Relaxed crystal structures

WSe2 (P-6m2), relaxed in HSE06+D3:
{"group": "P-6m2", "cell": {"a": 3.241, "c": 12.506}, "sites": [["W", "1a", 0, 0, 0], ["W", "1d", "1/3", "2/3", 0.5], ["Se", "2h", "1/3", "2/3", 0.1331], ["Se", "2i", "2/3", "1/3", 0.3668]]}

W2Se7 (P3), relaxed in HSE06+D3:
{"group": "P3", "cell": {"a": 6.613, "c": 10.266}, "sites": [["W", "1c", "2/3", "1/3", 0], ["W", "3d", 0.1659, 0.3321, 0.0023], ["Se", "1a", 0, 0, 0.1628], ["Se", "1a", 0, 0, 0.842], ["Se", "3d", 0.5002, 0.0022, 0.1616], ["Se", "3d", 0.5001, -0.0024, 0.8416], ["Se", "3d", 0.3508, 0.1175, 0.5518], ["Se", "3d", 0.649, 0.8824, 0.4489]]}

WSe2 (R3m), relaxed in r2SCAN+rVV10:
{"group": "R3m", "cell": {"a": 3.302, "c": 19.741}, "sites": [["W", "3a", 0, 0, 0], ["Se", "3a", 0, 0, 0.2491], ["Se", "3a", 0, 0, 0.4177]]}
